Relaxed surfaces of Cs2AgYCl6 (Fm-3m)

Miller indices refer to the conventional cell with roughly a = 10.7 Å. A slab's termination, or an adsorbate's site, needn't be the most stable one. Unless it was free, the lattice is the bulk crystal's, which may come from another functional.

A (111) slab (6 Ag, 36 Cl, 12 Cs and 6 Y atoms), relaxed in r2SCAN+rVV10 with the first 38 atoms held:
60
Lattice="7.5139 0 0 0 13.0145 0 0 0 34.7853" pbc="T T F"
Cl 1.851 1.069 12.769
Cl 5.663 1.069 12.769
Cs 0 4.338 12.791
Cl 3.757 4.37 12.769
Cl 1.906 7.576 12.769
Cl 5.608 7.576 12.769
Cs 3.757 10.845 12.791
Cl 0 10.877 12.769
Ag 3.757 2.169 14.325
Ag 0 8.676 14.325
Cs 0 0 15.859
Cl 1.851 3.27 15.881
Cl 5.663 3.27 15.881
Cl 0 6.475 15.881
Cs 3.757 6.507 15.859
Cl 1.906 9.777 15.881
Cl 5.608 9.777 15.881
Cl 3.757 12.983 15.881
Y 0 4.338 17.393
Y 3.757 10.845 17.393
Cl 0 2.201 18.904
Cs 3.757 2.169 18.926
Cl 1.851 5.407 18.904
Cl 5.663 5.407 18.904
Cs 0 8.676 18.926
Cl 3.757 8.708 18.904
Cl 1.906 11.914 18.904
Cl 5.608 11.914 18.904
Ag 0 0 20.46
Ag 3.757 6.507 20.46
Cl 1.906 1.1 22.016
Cl 5.608 1.1 22.016
Cs 0 4.338 21.994
Cl 3.757 4.306 22.016
Cl 1.851 7.608 22.016
Cl 5.663 7.608 22.016
Cl 0 10.814 22.016
Cs 3.757 10.845 21.994
Cl 0 1.761 9.262
Ag 0 4.15 9.321
Cl 1.986 5.569 9.541
Cl 5.528 5.569 9.541
Cs 3.757 1.889 9.912
Cl 3.757 8.726 9.854
Cs 0 8.815 9.872
Cl 1.916 11.854 9.862
Cl 5.598 11.854 9.862
Y 3.757 6.587 11.223
Y 0 12.918 11.189
Y 3.757 2.089 23.562
Y 0 8.772 23.597
Cs 3.757 6.787 24.873
Cl 1.916 9.837 24.923
Cl 5.598 9.837 24.923
Cs 0 12.876 24.913
Cl 3.757 12.965 24.931
Cl 1.986 3.108 25.244
Cl 5.528 3.108 25.244
Ag 0 4.526 25.464
Cl 0 6.915 25.523

A (110) slab (3 Ag, 18 Cl, 6 Cs and 3 Y atoms), relaxed in r2SCAN+rVV10:
30
Lattice="7.5139 0 0 0 10.6263 0 0 0 27.5958" pbc="T T F"
Cl 1.983 0 8.296
Cl 5.531 0 8.296
Y 0 0 9.865
Cl 0 2.729 10.003
Cl 0 7.897 10.003
Cs 3.757 2.389 10.164
Ag 0 5.313 10.175
Cs 3.757 8.237 10.164
Cl 1.772 0 11.916
Cl 5.742 0 11.916
Cl 1.962 5.313 11.911
Cl 5.552 5.313 11.911
Ag 3.757 0 13.798
Cs 0 2.567 13.798
Cl 3.757 2.695 13.798
Y 3.757 5.313 13.798
Cl 3.757 7.931 13.798
Cs 0 8.06 13.798
Cl 1.772 0 15.68
Cl 5.742 0 15.68
Cl 1.962 5.313 15.685
Cl 5.552 5.313 15.685
Cs 3.757 2.389 17.432
Ag 0 5.313 17.421
Cs 3.757 8.237 17.432
Cl 0 2.729 17.593
Cl 0 7.897 17.593
Y 0 0 17.731
Cl 1.983 0 19.3
Cl 5.531 0 19.3

A (100) slab (3 Ag, 18 Cl, 6 Cs and 3 Y atoms), relaxed in r2SCAN+rVV10:
30
Lattice="7.5139 0 0 0 7.5139 0 0 0 32.3195" pbc="T T F"
Cl 3.757 3.757 8.137
Cs 3.757 0 8.527
Y 3.757 3.757 10.715
Cl 1.914 1.856 10.815
Cl 5.6 1.856 10.815
Cl 1.914 5.658 10.815
Cl 5.6 5.658 10.815
Ag 0 0 10.925
Cs 0 3.757 13.448
Cl 3.757 3.757 13.377
Cs 3.757 0 13.518
Cl 0 0 13.562
Y 0 0 16.16
Cl 1.852 1.856 16.16
Cl 5.662 1.856 16.16
Ag 3.757 3.757 16.16
Cl 1.852 5.658 16.16
Cl 5.662 5.658 16.16
Cl 0 0 18.757
Cs 3.757 0 18.801
Cs 0 3.757 18.872
Cl 3.757 3.757 18.942
Ag 0 0 21.394
Cl 1.914 1.856 21.504
Cl 5.6 1.856 21.504
Cl 1.914 5.658 21.504
Cl 5.6 5.658 21.504
Y 3.757 3.757 21.605
Cs 3.757 0 23.792
Cl 3.757 3.757 24.182

A (210) slab (5 Ag, 30 Cl, 10 Cs and 5 Y atoms), relaxed in r2SCAN+rVV10 with the first 20 atoms held:
50
Lattice="10.6263 0 0 -5.3132 11.8806 0 0 0 29.3964" pbc="T T F"
Cl 0 4.717 12.907
Cl 5.313 4.787 12.942
Cs -2.657 10.693 12.925
Cs 2.657 10.693 12.925
Cl 0 1.205 14.078
Cl 5.313 1.171 14.148
Cl -2.696 7.128 14.113
Ag 0 7.128 14.113
Cl 2.696 7.128 14.113
Y 5.313 7.128 14.113
Cs 2.657 3.564 15.301
Cs 7.97 3.564 15.301
Cl 0 9.539 15.318
Cl 5.313 9.47 15.284
Ag 0 0 16.489
Cl 2.696 0 16.489
Y 5.313 0 16.489
Cl 7.931 0 16.489
Cl 0 5.923 16.524
Cl 5.313 5.958 16.454
Cl 0 7.213 8.234
Cl -2.656 9.416 9.304
Cl 2.656 9.416 9.304
Y 0 9.438 9.424
Cl 0 3.695 9.466
Ag 5.313 9.615 9.51
Cl 5.313 0.01 10.275
Cs -2.447 5.923 10.649
Cs 2.447 5.923 10.649
Cl 5.313 11.841 10.746
Ag 5.313 2.251 11.73
Y 0 2.381 11.652
Cl 5.313 8.114 11.677
Cl 2.661 2.466 11.799
Cl 7.965 2.466 11.799
Cl 0 8.445 11.765
Cl 0 2.592 17.554
Cl 5.313 2.335 17.697
Cs -2.607 8.391 17.652
Cs 2.607 8.391 17.652
Ag 5.313 4.735 18.762
Cl 5.313 10.669 18.868
Cl 0 10.824 18.873
Cl 2.73 4.805 18.957
Cl 7.897 4.805 18.957
Y 0 4.864 18.994
Cs 2.398 1.16 19.684
Cs 8.228 1.16 19.684
Cl 0 7.246 19.888
Cl 0 3.305 21.058

A (210) slab (5 Ag, 30 Cl, 10 Cs and 5 Y atoms), relaxed in r2SCAN+rVV10 with the first 14 atoms held:
50
Lattice="10.6263 0 0 -5.3132 11.8806 0 0 0 28.2606" pbc="T T F"
Cs 2.657 1.188 12.942
Cs 7.97 1.188 12.942
Cl 5.313 7.094 12.925
Cl 0 7.163 12.96
Cl 5.313 3.582 14.095
Cl -2.618 9.504 14.13
Y 0 9.504 14.13
Cl 2.618 9.504 14.13
Ag 5.313 9.504 14.13
Cl 0 3.547 14.165
Cl 0 0.035 15.336
Cs -2.657 5.94 15.318
Cs 2.657 5.94 15.318
Cl 0 11.846 15.301
Cl 4.986 9.316 8.369
Cs 8.216 3.782 8.579
Cl -2.81 11.34 8.615
Cl 8.113 0.303 9.103
Cl -0.222 6.204 9.349
Cl 5.504 5.857 9.436
Y 5.272 11.616 9.384
Ag 4.338 0.402 9.852
Cl 0.408 2.203 10.167
Cs 2.535 7.986 10.485
Cl 5.574 2.355 10.602
Cs -2.707 8.175 10.635
Ag 0.067 4.741 11.436
Cl -0.003 10.609 11.703
Y 5.319 4.747 11.753
Cl 5.399 10.791 11.774
Cl 2.715 4.677 11.873
Cl 7.968 4.671 11.927
Cl 7.971 2.458 16.334
Cl 2.598 2.452 16.388
Y -0.006 2.382 16.508
Cl 5.227 8.218 16.487
Cl 0.003 8.4 16.558
Ag 5.246 2.387 16.825
Cs 2.707 10.834 17.626
Cl -0.26 4.773 17.659
Cs -2.535 11.023 17.776
Cl 4.905 4.925 18.094
Ag 0.976 6.726 18.409
Cl -0.191 1.271 18.825
Cl 5.535 0.925 18.912
Y 5.354 7.393 18.877
Cl -2.8 6.825 19.157
Cl 2.81 7.669 19.645
Cs 7.723 3.346 19.682
Cl 5.641 9.693 19.892

A (111) slab (8 Ag, 48 Cl, 16 Cs and 8 Y atoms), relaxed in r2SCAN+rVV10 with the first 22 atoms held:
80
Lattice="7.5139 0 0 0 13.0145 0 0 0 40.9204" pbc="T T F"
Y 0 4.338 17.393
Y 3.757 10.845 17.393
Cl 0 2.201 18.904
Cs 3.757 2.169 18.926
Cl 1.851 5.407 18.904
Cl 5.663 5.407 18.904
Cs 0 8.676 18.926
Cl 3.757 8.708 18.904
Cl 1.906 11.914 18.904
Cl 5.608 11.914 18.904
Ag 0 0 20.46
Ag 3.757 6.507 20.46
Cl 1.906 1.1 22.016
Cl 5.608 1.1 22.016
Cs 0 4.338 21.994
Cl 3.757 4.306 22.016
Cl 1.851 7.608 22.016
Cl 5.663 7.608 22.016
Cl 0 10.814 22.016
Cs 3.757 10.845 21.994
Y 3.757 2.169 23.528
Y 0 8.676 23.528
Cl 0 1.713 9.185
Ag 0 4.086 9.497
Cl 1.952 5.595 9.495
Cl 5.562 5.595 9.495
Cs 3.757 1.884 9.8
Cl 3.757 8.745 9.877
Cs 0 8.771 9.921
Cl 1.925 11.803 9.888
Cl 5.589 11.803 9.888
Y 3.757 6.562 11.169
Y 0 12.907 11.155
Cl 1.775 1.213 12.649
Cl 5.739 1.213 12.649
Cl 3.757 4.313 12.572
Cl 1.889 7.457 12.794
Cl 5.625 7.457 12.794
Cs 3.757 10.83 12.776
Cl 0 10.942 12.9
Cs 0 4.365 13.037
Ag 3.757 2.14 14.228
Ag 0 8.677 14.298
Cs 0 0.012 15.835
Cl 1.868 3.279 15.877
Cl 5.646 3.279 15.877
Cl 0 6.492 15.912
Cs 3.757 6.516 15.853
Cl 1.907 9.757 15.896
Cl 5.607 9.757 15.896
Cl 3.757 12.985 15.852
Cl 3.757 0.015 25.008
Cl 1.889 3.229 25.043
Cl 5.625 3.229 25.043
Cl 1.85 9.765 25.024
Cl 5.664 9.765 25.024
Cl 0 6.537 25.068
Cs 3.757 6.495 25.085
Cs 0 13.006 25.068
Ag 3.757 10.845 26.623
Ag 0 4.367 26.692
Cs 3.757 2.142 27.883
Cl 3.757 8.58 28.021
Cs 0 8.692 28.145
Cl 1.868 12.064 28.126
Cl 5.646 12.064 28.126
Cl 0 2.194 28.349
Cl 1.982 5.294 28.272
Cl 5.532 5.294 28.272
Y 3.757 6.615 29.766
Y 0 12.959 29.751
Cl 1.832 7.719 31.032
Cl 5.682 7.719 31.032
Cl 0 10.777 31.043
Cs 3.757 10.751 30.999
Cs 0 4.623 31.12
Cl 1.805 0.913 31.425
Cl 5.709 0.913 31.425
Ag 3.757 2.421 31.424
Cl 3.757 4.794 31.735

A (110) slab (5 Ag, 30 Cl, 10 Cs and 5 Y atoms), relaxed in r2SCAN+rVV10 with the first 14 atoms held:
50
Lattice="7.5139 0 0 0 10.6263 0 0 0 35.1098" pbc="T T F"
Cl 1.906 5.313 15.649
Cl 5.608 5.313 15.649
Cl 1.851 0 15.704
Cl 5.663 0 15.704
Y 0 0 17.555
Cl 0 2.618 17.555
Cs 3.757 2.657 17.555
Ag 0 5.313 17.555
Cl 0 8.009 17.555
Cs 3.757 7.97 17.555
Cl 1.851 0 19.406
Cl 5.663 0 19.406
Cl 1.906 5.313 19.461
Cl 5.608 5.313 19.461
Cl 1.987 0 8.302
Cl 5.527 0 8.302
Y 0 0 9.862
Cl 0 2.724 10.012
Cl 0 7.903 10.012
Cs 3.757 2.395 10.186
Ag 0 5.313 10.202
Cs 3.757 8.231 10.186
Cl 1.762 0 11.925
Cl 5.752 0 11.925
Cl 1.981 5.313 11.899
Cl 5.533 5.313 11.899
Ag 3.757 0 13.734
Cs 0 2.606 13.789
Cl 3.757 2.695 13.832
Y 3.757 5.313 13.822
Cl 3.757 7.931 13.832
Cs 0 8.02 13.789
Cs 0 2.606 21.321
Cl 3.757 2.695 21.278
Y 3.757 5.313 21.287
Cl 3.757 7.931 21.278
Cs 0 8.02 21.321
Ag 3.757 0 21.375
Cl 1.762 0 23.184
Cl 5.752 0 23.184
Cl 1.981 5.313 23.21
Cl 5.533 5.313 23.21
Cs 3.757 2.395 24.924
Ag 0 5.313 24.908
Cs 3.757 8.231 24.924
Cl 0 2.724 25.098
Cl 0 7.903 25.098
Y 0 0 25.248
Cl 1.987 0 26.807
Cl 5.527 0 26.807
